Relaxed surfaces of SiFe3Co4 (P4/mmm)

Miller indices refer to the conventional cell with roughly a = 4.0 Å, c = 5.6 Å. A slab's termination, or an adsorbate's site, needn't be the most stable one. Unless it was free, the lattice is the bulk crystal's, which may come from another functional.

A (113) slab (28 Co, 21 Fe and 7 Si atoms, net moment 107.6 μB), relaxed in r2SCAN with the first 20 atoms held:
56
Lattice="5.649 0 0 2.8245 10.1729 0 0 0 24.684" pbc="T T F"
Si 2.825 8.583 10.581
Fe 5.649 8.583 10.581
Co 1.412 0.361 10.966
Co 4.237 0.361 10.966
Fe 2.825 2.32 11.362
Fe 5.649 2.32 11.362
Co 1.412 4.279 11.759
Co 4.237 4.279 11.759
Fe 2.825 6.23 12.144
Si 5.649 6.23 12.144
Co 4.237 8.181 12.529
Co 7.061 8.181 12.529
Fe 2.825 10.14 12.925
Fe 5.649 10.14 12.925
Co 1.412 1.926 13.322
Co 4.237 1.926 13.322
Si 2.825 3.877 13.707
Fe 5.649 3.877 13.707
Co 4.237 5.828 14.092
Co 7.061 5.828 14.092
Co 1.385 1.176 7.22
Co 4.264 1.176 7.22
Fe 2.824 3.055 7.503
Si 5.649 3.07 7.513
Co 4.264 5.031 7.908
Co 7.034 5.031 7.908
Fe 2.824 7.002 8.242
Fe 5.649 7.037 8.219
Co 4.225 8.971 8.695
Co 7.072 8.971 8.694
Si 2.824 0.707 8.99
Fe 5.649 0.721 9.01
Co 1.42 2.703 9.455
Co 4.228 2.703 9.455
Fe 2.824 4.673 9.765
Fe 5.649 4.667 9.796
Co 4.239 6.629 10.197
Co 7.059 6.629 10.197
Fe 2.825 7.785 14.512
Fe 5.649 7.784 14.484
Co 4.228 9.757 14.857
Co 7.071 9.757 14.857
Fe 2.825 1.535 15.239
Si 5.649 1.525 15.24
Co 1.412 3.495 15.658
Co 4.238 3.495 15.657
Fe 2.825 5.481 16.087
Fe 5.649 5.451 16.138
Co 4.254 7.424 16.372
Co 7.045 7.425 16.372
Fe 2.825 9.375 16.836
Si 5.649 9.372 16.808
Co 1.428 1.174 17.103
Co 4.222 1.174 17.103
Fe 5.649 2.995 17.528
Fe 2.825 3.055 17.557

A (301) slab (32 Co, 24 Fe and 8 Si atoms, net moment 123.3 μB), relaxed in r2SCAN with the first 26 atoms held:
64
Lattice="3.9945 0 0 0 17.3536 0 0 0 24.5059" pbc="T T F"
Fe 1.997 7.757 10.309
Si 0 16.434 10.309
Co 1.997 0.443 10.632
Co 0 9.134 10.635
Fe 0 1.82 10.957
Fe 1.997 10.496 10.957
Co 1.997 3.196 11.283
Co 0 11.859 11.28
Si 0 4.559 11.605
Fe 1.997 13.235 11.605
Co 1.997 5.921 11.927
Co 0 14.612 11.931
Fe 0 7.298 12.253
Fe 1.997 15.974 12.253
Co 1.997 8.674 12.578
Co 0 17.337 12.575
Fe 1.997 1.36 12.901
Si 0 10.037 12.901
Co 0 2.736 13.226
Co 1.997 11.399 13.223
Fe 1.997 4.099 13.549
Fe 0 12.776 13.549
Co 0 5.462 13.871
Co 1.997 14.152 13.874
Fe 1.997 6.838 14.197
Si 0 15.515 14.197
Fe 0 2.846 7.209
Co 1.997 4.208 7.528
Co 0 12.792 7.538
Si 0 5.532 7.738
Fe 1.997 14.247 7.748
Co 1.997 6.807 8.133
Co 0 15.534 8.177
Fe 1.997 16.92 8.348
Fe 0 8.182 8.372
Co 0 0.906 8.738
Co 1.997 9.601 8.745
Fe 1.997 2.248 8.88
Si 0 10.936 9.044
Co 1.997 12.315 9.308
Co 0 3.659 9.379
Fe 1.997 5.011 9.703
Fe 0 13.683 9.655
Co 0 6.389 10.02
Co 1.997 15.075 10.003
Co 0 8.19 14.478
Co 1.997 16.878 14.507
Fe 0 0.897 14.82
Fe 1.997 9.585 14.817
Co 1.997 2.286 15.145
Co 0 10.942 15.212
Fe 1.997 12.356 15.543
Si 0 3.735 15.621
Co 0 13.721 15.716
Co 1.997 5.015 15.757
Fe 0 6.34 16.148
Fe 1.997 15.076 16.161
Co 0 16.462 16.349
Co 1.997 7.747 16.386
Si 0 9.012 16.715
Fe 1.997 0.425 16.804
Co 0 1.811 16.94
Co 1.997 10.323 16.993
Fe 1.997 3.142 17.323

A (211) slab (28 Co, 21 Fe and 7 Si atoms, net moment 108.8 μB), relaxed in r2SCAN with the first 20 atoms held:
56
Lattice="6.9024 0 0 -2.2792 7.6423 0 0 0 25.6353" pbc="T T F"
Co 3.449 1.045 10.903
Co 2.298 4.873 10.899
Fe 1.14 0.355 11.327
Si 0 4.176 11.327
Co 4.605 3.478 11.755
Co 3.454 7.306 11.75
Fe 2.295 2.787 12.178
Fe 1.156 6.608 12.178
Co -0.014 2.096 12.602
Co -1.142 5.91 12.606
Si 4.591 1.398 13.029
Fe 3.451 5.22 13.029
Co 2.293 0.701 13.457
Co 1.142 4.529 13.453
Fe 6.886 0.01 13.881
Fe 5.747 3.831 13.881
Co 3.449 3.133 14.309
Co 2.298 6.961 14.304
Fe 1.14 2.442 14.732
Si 0 6.263 14.732
Fe 4.698 3.491 7.213
Fe 3.564 7.334 7.189
Co 2.326 2.783 7.595
Co 1.234 6.635 7.657
Fe -1.058 5.934 7.916
Si 0.047 2.096 7.963
Co 4.667 1.4 8.339
Co 3.513 5.24 8.31
Fe 2.271 0.69 8.691
Fe 1.133 4.516 8.666
Co -1.143 3.835 9.23
Co 4.613 7.639 9.225
Fe 3.418 3.125 9.603
Si 2.302 6.951 9.658
Co 1.133 2.444 10.081
Co 0.007 6.25 10.068
Fe 5.74 1.747 10.481
Fe 4.6 5.557 10.478
Co 5.738 1.744 15.139
Co 4.608 5.571 15.144
Fe 3.455 1.054 15.608
Fe 2.304 4.883 15.603
Co 1.133 0.348 15.935
Co -0.012 4.183 15.983
Si 4.549 3.458 16.39
Fe 3.443 7.304 16.511
Co 1.136 6.589 16.832
Co 2.266 2.802 16.857
Fe -0.006 2.09 17.289
Fe -1.133 5.935 17.315
Co 3.497 5.209 17.635
Co 4.584 1.427 17.665
Si 2.263 0.688 17.961
Fe 1.059 4.52 18.072
Co 5.601 3.788 18.368
Co 0.043 0.034 18.451

A (114) slab (36 Co, 27 Fe and 9 Si atoms, net moment 139.3 μB), relaxed in r2SCAN with the first 32 atoms held:
72
Lattice="5.649 0 0 0 12.6227 0 0 0 26.1126" pbc="T T F"
Co 1.412 4.399 10.849
Co 4.237 4.399 10.849
Co 1.412 10.717 10.861
Co 4.237 10.717 10.861
Fe 0 6.294 11.485
Fe 2.825 6.294 11.485
Fe 0 12.605 11.485
Si 2.825 12.605 11.485
Co 1.412 1.871 12.108
Co 4.237 1.871 12.108
Co 1.412 8.188 12.121
Co 4.237 8.188 12.121
Fe 0 3.766 12.745
Fe 2.825 3.766 12.745
Si 0 10.077 12.745
Fe 2.825 10.077 12.745
Co 1.412 5.66 13.381
Co 4.237 5.66 13.381
Co 1.412 11.965 13.368
Co 4.237 11.965 13.368
Fe 0 1.237 14.004
Fe 2.825 1.237 14.004
Fe 0 7.549 14.004
Si 2.825 7.549 14.004
Co 1.412 3.132 14.64
Co 4.237 3.132 14.64
Co 1.412 9.437 14.628
Co 4.237 9.437 14.628
Si 0 5.021 15.264
Fe 2.825 5.021 15.264
Fe 0 11.332 15.264
Fe 2.825 11.332 15.264
Co 1.406 12.022 7.181
Co 4.243 12.022 7.181
Fe 2.825 1.24 7.72
Fe 0 1.254 7.772
Co 1.431 3.117 8.424
Co 4.218 3.117 8.424
Co 1.42 9.501 8.406
Co 4.229 9.501 8.406
Fe 0 11.319 8.927
Fe 2.825 11.337 8.944
Fe 0 5.013 8.958
Si 2.825 5.007 8.972
Co 1.411 0.632 9.64
Co 4.238 0.632 9.64
Co 1.43 6.894 9.62
Co 4.219 6.894 9.62
Si 0 2.514 10.214
Fe 2.825 2.505 10.224
Fe 0 8.794 10.163
Fe 2.825 8.811 10.155
Co 1.439 0.621 15.909
Co 4.21 0.621 15.909
Co 1.414 6.904 15.881
Co 4.235 6.904 15.881
Si 2.825 2.556 16.544
Fe 0 8.794 16.534
Fe 2.825 8.778 16.511
Fe 0 2.475 16.664
Co 1.412 4.413 17.038
Co 4.237 4.413 17.038
Co 1.422 10.739 17.149
Co 4.227 10.739 17.149
Si 0 12.575 17.67
Fe 0 6.254 17.775
Fe 2.825 6.255 17.823
Fe 2.825 12.59 17.756
Co 1.398 8.191 18.326
Co 4.251 8.191 18.326
Si 2.825 9.953 18.922
Fe 0 10.082 18.96

A (310) slab (36 Co, 27 Fe and 9 Si atoms, net moment 138.9 μB), relaxed in r2SCAN with the first 32 atoms held:
72
Lattice="5.6292 0 0 0 12.6316 0 0 0 24.8769" pbc="T T F"
Si 0 1.263 10.228
Fe 2.815 1.263 10.228
Fe 0 7.579 10.228
Fe 2.815 7.579 10.228
Co 1.4 5.684 10.859
Co 4.229 5.684 10.859
Co 1.4 12 10.859
Co 4.229 12 10.859
Fe 0 3.789 11.491
Fe 2.815 3.789 11.491
Si 0 10.105 11.491
Fe 2.815 10.105 11.491
Co 1.4 1.895 12.123
Co 4.229 1.895 12.123
Co 1.4 8.211 12.123
Co 4.229 8.211 12.123
Fe 0 0 12.754
Fe 2.815 0 12.754
Si 0 6.316 12.754
Fe 2.815 6.316 12.754
Co 1.4 4.421 13.386
Co 4.229 4.421 13.386
Co 1.4 10.737 13.386
Co 4.229 10.737 13.386
Si 0 2.526 14.017
Fe 2.815 2.526 14.017
Fe 0 8.842 14.017
Fe 2.815 8.842 14.017
Co 1.4 0.632 14.649
Co 4.229 0.632 14.649
Co 1.4 6.947 14.649
Co 4.229 6.947 14.649
Co 1.385 4.42 7.225
Co 4.244 4.42 7.225
Co 1.366 10.689 7.186
Co 4.264 10.689 7.186
Fe 0 2.558 7.739
Fe 2.815 2.554 7.708
Si 0 8.853 7.779
Fe 2.815 8.871 7.769
Co 1.401 0.662 8.394
Co 4.228 0.662 8.394
Co 1.376 6.951 8.376
Co 4.253 6.951 8.376
Fe 2.815 5.084 8.933
Fe 0 11.399 8.94
Fe 2.815 11.406 8.89
Si 0 5.076 8.985
Co 1.405 3.161 9.629
Co 4.224 3.161 9.629
Co 1.412 9.481 9.643
Co 4.218 9.481 9.643
Si 0 11.363 15.228
Fe 0 5.038 15.264
Fe 2.815 5.061 15.292
Fe 2.815 11.363 15.258
Co 1.416 3.126 15.89
Co 4.213 3.126 15.89
Co 1.402 9.44 15.926
Co 4.227 9.44 15.926
Fe 2.815 1.202 16.599
Si 0 7.542 16.561
Fe 2.815 7.573 16.59
Fe 0 1.285 16.685
Co 1.375 11.927 17.033
Co 4.254 11.927 17.033
Co 1.391 5.645 17.101
Co 4.238 5.645 17.101
Si 0 3.825 17.676
Fe 2.815 3.802 17.702
Fe 0 10.112 17.739
Fe 2.815 10.205 17.745

A (203) slab (32 Co, 24 Fe and 8 Si atoms, net moment 124.1 μB), relaxed in r2SCAN with the first 22 atoms held:
64
Lattice="3.9945 0 0 0 16.4424 0 0 0 25.0803" pbc="T T F"
Co 1.997 6.75 10.836
Co 0 14.971 10.836
Fe 1.997 4.326 11.173
Fe 0 12.547 11.173
Co 1.997 1.902 11.509
Co 0 10.123 11.509
Si 0 7.709 11.856
Fe 1.997 15.93 11.856
Co 0 5.294 12.203
Co 1.997 13.516 12.203
Fe 0 2.87 12.54
Fe 1.997 11.092 12.54
Co 0 0.446 12.877
Co 1.997 8.668 12.877
Fe 1.997 6.253 13.224
Si 0 14.474 13.224
Co 1.997 3.839 13.571
Co 0 12.06 13.571
Fe 1.997 1.415 13.908
Fe 0 9.636 13.908
Co 0 7.212 14.244
Co 1.997 15.433 14.244
Fe 1.997 0.474 7.184
Co 0 6.127 7.54
Co 1.997 14.531 7.545
Fe 1.997 12.025 7.837
Si 0 3.751 7.904
Co 0 1.413 8.219
Co 1.997 9.596 8.247
Fe 1.997 7.202 8.442
Fe 0 15.465 8.388
Co 1.997 4.818 8.8
Co 0 13.005 8.76
Fe 1.997 2.448 9.005
Si 0 10.595 9.055
Co 0 8.2 9.438
Co 1.997 0.004 9.496
Fe 0 5.789 9.81
Fe 1.997 14.018 9.788
Co 1.997 11.584 10.149
Co 0 3.345 10.204
Si 0 0.943 10.504
Fe 1.997 9.15 10.496
Si 0 4.794 14.594
Fe 1.997 13.038 14.559
Co 0 2.391 14.884
Co 1.997 10.61 14.936
Fe 1.997 8.17 15.307
Fe 0 16.395 15.27
Co 1.997 5.707 15.627
Co 0 13.989 15.59
Fe 1.997 3.313 16.031
Si 0 11.533 16.072
Co 1.997 0.915 16.292
Co 0 9.152 16.316
Fe 0 6.718 16.568
Fe 1.997 14.956 16.717
Co 0 4.309 16.872
Co 1.997 12.574 16.858
Si 0 1.924 17.184
Fe 1.997 10.201 17.262
Co 1.997 7.675 17.538
Co 0 15.948 17.553
Fe 0 13.447 17.86

A (201) slab (24 Co, 18 Fe and 6 Si atoms, net moment 92.3 μB), relaxed in r2SCAN with the first 18 atoms held:
48
Lattice="3.9945 0 0 0 11.946 0 0 0 25.4336" pbc="T T F"
Fe 1.997 0.649 10.835
Fe 0 6.622 10.835
Co 0 1.982 11.307
Co 1.997 7.955 11.307
Fe 1.997 3.302 11.776
Si 0 9.275 11.776
Co 0 4.621 12.244
Co 1.997 10.594 12.244
Fe 1.997 5.954 12.717
Fe 0 11.927 12.717
Co 1.997 1.314 13.19
Co 0 7.287 13.19
Si 0 2.634 13.658
Fe 1.997 8.607 13.658
Co 1.997 3.954 14.126
Co 0 9.927 14.126
Fe 0 5.286 14.599
Fe 1.997 11.259 14.599
Fe 1.997 2.091 7.165
Co 0 3.313 7.739
Co 1.997 9.43 7.686
Fe 1.997 4.641 8.029
Si 0 10.694 8.1
Co 1.997 11.918 8.536
Co 0 5.909 8.601
Fe 0 1.251 8.84
Fe 1.997 7.248 8.894
Co 0 8.619 9.386
Co 1.997 2.637 9.455
Si 0 3.967 9.939
Fe 1.997 9.917 9.926
Co 1.997 5.289 10.387
Co 0 11.257 10.417
Co 0 0.652 15.031
Co 1.997 6.62 15.06
Fe 1.997 1.971 15.507
Si 0 7.946 15.507
Co 0 3.289 15.967
Co 1.997 9.256 16.052
Fe 0 10.634 16.483
Fe 1.997 4.635 16.62
Co 1.997 0.011 16.878
Co 0 5.953 16.886
Si 0 1.258 17.391
Fe 1.997 7.214 17.366
Co 0 8.567 17.732
Co 1.997 2.547 17.751
Fe 0 3.865 18.213
